Relaxed structures: C2/m MgV2O6(001) on Fd-3m C(111)

4 cells of MgV2O6(001) on 12 of C(111), with [110] along [10-1]; the film is strained by +2.0% and +0.6% in the plane and −0.8% along its normal. The learned potential PET-MAD placed the film on the substrate, for up to three pairs of terminations. DFT then relaxed up to 6 Å on each side of the interface, with the rest of the substrate held and the rest of the film rigid, and the same atoms of each slab alone.

The strained slab of C2/m MgV2O6(001) alone (12 Mg, 72 O and 24 V atoms), relaxed in r2SCAN+rVV10:
108
Lattice="-5.0329 0 0 0 -13.0759 0 0 0 30.72" pbc="T T F"
O -4.018 -12.942 6.547
O -2.759 -9.673 6.547
O -1.501 -6.404 6.547
O -0.243 -3.135 6.547
V -3.169 -11.393 7.173
V -1.911 -8.124 7.173
V -0.653 -4.855 7.173
V -4.428 -1.586 7.173
O -1.719 -11.941 7.664
O -0.462 -8.673 7.664
O -4.237 -5.403 7.665
O -2.978 -2.134 7.664
O -4.042 -11.064 8.559
O -2.784 -7.795 8.56
O -1.526 -4.526 8.559
O -0.268 -1.257 8.559
Mg -0.629 -12.328 9.314
Mg -4.404 -9.059 9.314
Mg -3.146 -5.79 9.314
Mg -1.887 -2.521 9.314
O -1.078 -10.293 10.008
O -4.852 -7.024 10.008
O -3.594 -3.754 10.008
O -2.336 -0.486 10.009
O -4.652 -12.706 11.024
O -3.394 -9.437 11.024
O -2.136 -6.168 11.024
O -0.878 -2.899 11.024
V -1.871 -9.991 11.44
V -0.612 -6.722 11.44
V -4.387 -3.453 11.44
V -3.129 -0.184 11.441
O -2.258 -11.719 11.973
O -1 -8.45 11.973
O -4.775 -5.181 11.973
O -3.517 -1.912 11.973
O -0.291 -10.61 12.719
O -4.066 -7.341 12.719
O -2.808 -4.072 12.719
O -1.549 -0.803 12.719
V -0.674 -12.34 13.246
V -4.449 -9.071 13.246
V -3.191 -5.802 13.246
V -1.932 -2.533 13.246
O -4.167 -12.83 13.663
O -2.909 -9.561 13.663
O -1.65 -6.292 13.663
O -0.392 -3.023 13.663
O -1.45 -12.086 14.707
O -0.192 -8.817 14.707
O -3.967 -5.548 14.707
O -2.708 -2.279 14.707
Mg -1.892 -10.003 15.362
Mg -0.633 -6.734 15.362
Mg -4.408 -3.465 15.362
Mg -3.15 -0.196 15.362
O -3.599 -11.181 16.012
O -2.341 -7.912 16.012
O -1.083 -4.643 16.012
O -4.858 -1.374 16.012
O -0.883 -10.439 17.065
O -4.658 -7.17 17.065
O -3.4 -3.901 17.065
O -2.142 -0.632 17.065
V -4.372 -10.93 17.473
V -3.113 -7.661 17.473
V -1.855 -4.392 17.473
V -0.597 -1.123 17.473
O -4.758 -12.66 18
O -3.5 -9.391 18
O -2.241 -6.122 18
O -0.983 -2.853 18
O -2.791 -11.551 18.747
O -1.532 -8.282 18.747
O -0.274 -5.013 18.747
O -4.049 -1.744 18.747
V -1.919 -10.008 19.281
V -0.661 -6.739 19.281
V -4.436 -3.47 19.281
V -3.178 -0.201 19.281
O -0.399 -10.562 19.704
O -4.173 -7.293 19.704
O -2.915 -4.024 19.704
O -1.657 -0.756 19.704
O -3.968 -12.978 20.713
O -2.71 -9.709 20.713
O -1.452 -6.44 20.713
O -0.193 -3.171 20.713
Mg -4.418 -10.944 21.415
Mg -3.159 -7.675 21.415
Mg -1.901 -4.406 21.415
Mg -0.643 -1.137 21.415
O -0.988 -12.209 22.181
O -4.762 -8.94 22.181
O -3.504 -5.671 22.181
O -2.246 -2.402 22.181
O -3.321 -11.327 23.057
O -2.063 -8.058 23.057
O -0.804 -4.789 23.057
O -4.579 -1.52 23.057
V -1.876 -11.875 23.558
V -0.618 -8.606 23.558
V -4.392 -5.338 23.558
V -3.134 -2.068 23.558
O -1.037 -10.326 24.19
O -4.811 -7.058 24.19
O -3.553 -3.789 24.19
O -2.295 -0.519 24.19
